Relaxed structures: Si/Si0.96875Ge0.03125 on Si0.75Ge0.25(001)

Each layer is strained to the substrate's lattice, and an alloy is one quasirandom cell.

A superlattice of the two layers (GeSi95), relaxed in r2SCAN:
96
Lattice="7.7584 0 0 0 7.7584 0 0 0 32.3687" pbc="T T T"
Si 0 0 0.671
Si 3.879 0 0.671
Si 0 3.879 0.672
Si 3.879 3.879 0.672
Si 1.94 0 2.019
Si 5.819 0 2.018
Si 1.94 3.879 2.019
Si 5.819 3.879 2.019
Si 1.94 1.94 3.367
Si 5.819 1.94 3.367
Si 1.94 5.819 3.367
Si 5.819 5.819 3.367
Si 0 1.939 4.715
Si 3.879 1.939 4.715
Si 0 5.819 4.715
Si 3.879 5.819 4.715
Si 0 0 6.063
Si 3.879 0 6.063
Si 0 3.879 6.063
Si 3.879 3.879 6.063
Si 1.94 0 7.411
Si 5.819 0 7.411
Si 1.94 3.879 7.41
Si 5.819 3.879 7.411
Si 1.94 1.94 8.758
Si 5.819 1.94 8.759
Si 1.94 5.819 8.758
Si 5.819 5.819 8.759
Si 0 1.94 10.106
Si 3.879 1.94 10.106
Si 0 5.819 10.106
Si 3.879 5.819 10.106
Si 0 0 11.454
Si 3.879 0 11.454
Si 0 3.879 11.454
Si 3.879 3.879 11.454
Si 1.94 0 12.803
Si 5.819 0 12.802
Si 1.94 3.879 12.802
Si 5.819 3.879 12.802
Si 5.819 1.94 14.149
Si 5.819 5.819 14.149
Si 1.94 1.94 14.151
Si 1.94 5.819 14.151
Si 3.88 1.94 15.498
Si 7.758 1.94 15.498
Si 3.88 5.818 15.498
Si 7.758 5.818 15.498
Si 3.881 0 16.843
Si 7.756 0 16.843
Si -0.001 3.879 16.847
Si 3.88 3.879 16.847
Si 1.94 0 18.185
Si 5.819 0 18.195
Si 1.94 3.879 18.194
Si 5.819 3.879 18.196
Si 1.94 1.934 19.536
Si 5.819 1.94 19.545
Si 1.94 5.824 19.536
Si 5.819 5.819 19.545
Si 0.004 1.936 20.888
Si 3.875 1.936 20.888
Si 0.004 5.823 20.888
Si 3.875 5.823 20.888
Si 0.001 0 22.245
Si 3.878 0 22.245
Si 0.025 3.879 22.224
Si 3.855 3.879 22.224
Si 1.94 0 23.595
Si 5.819 0 23.596
Si 1.94 3.879 23.594
Ge 5.819 3.879 23.595
Si 1.94 1.939 24.944
Si 1.94 5.82 24.944
Si 5.819 1.915 24.966
Si 5.819 5.843 24.966
Si 0.004 1.935 26.301
Si 3.875 1.935 26.301
Si 0.004 5.823 26.301
Si 3.875 5.823 26.301
Si 0 3.879 27.645
Si 3.879 3.879 27.645
Si 0.005 0 27.654
Si 3.874 0 27.654
Si 1.94 0 29.005
Si 5.819 0 28.996
Si 1.94 3.879 28.995
Si 5.819 3.879 28.994
Si 1.94 1.942 30.347
Si 5.819 1.94 30.343
Si 1.94 5.817 30.347
Si 5.819 5.818 30.343
Si -0.001 1.94 31.693
Si 3.88 1.94 31.693
Si -0.001 5.818 31.693
Si 3.88 5.818 31.693
